Relaxed crystal structures

Cu4Si (I4/m), relaxed in PBEsol:
{"group": "I4/m", "cell": {"a": 5.62, "c": 3.628}, "sites": [["Cu", "8h", 0.1987, 0.3931, 0], ["Si", "2a", 0, 0, 0]]}

Cu32F (P-43m), no spin, relaxed in r2SCAN:
{"group": "P-43m", "cell": {"a": 7.259}, "sites": [["F", "1a", 0, 0, 0], ["Cu", "4e", 0.1536, 0.1536, 0.1536], ["Cu", "4e", 0.6245, 0.6245, 0.6245], ["Cu", "12i", 0.3814, 0.3814, 0.1261], ["Cu", "12i", 0.1265, 0.1265, 0.6213]]}
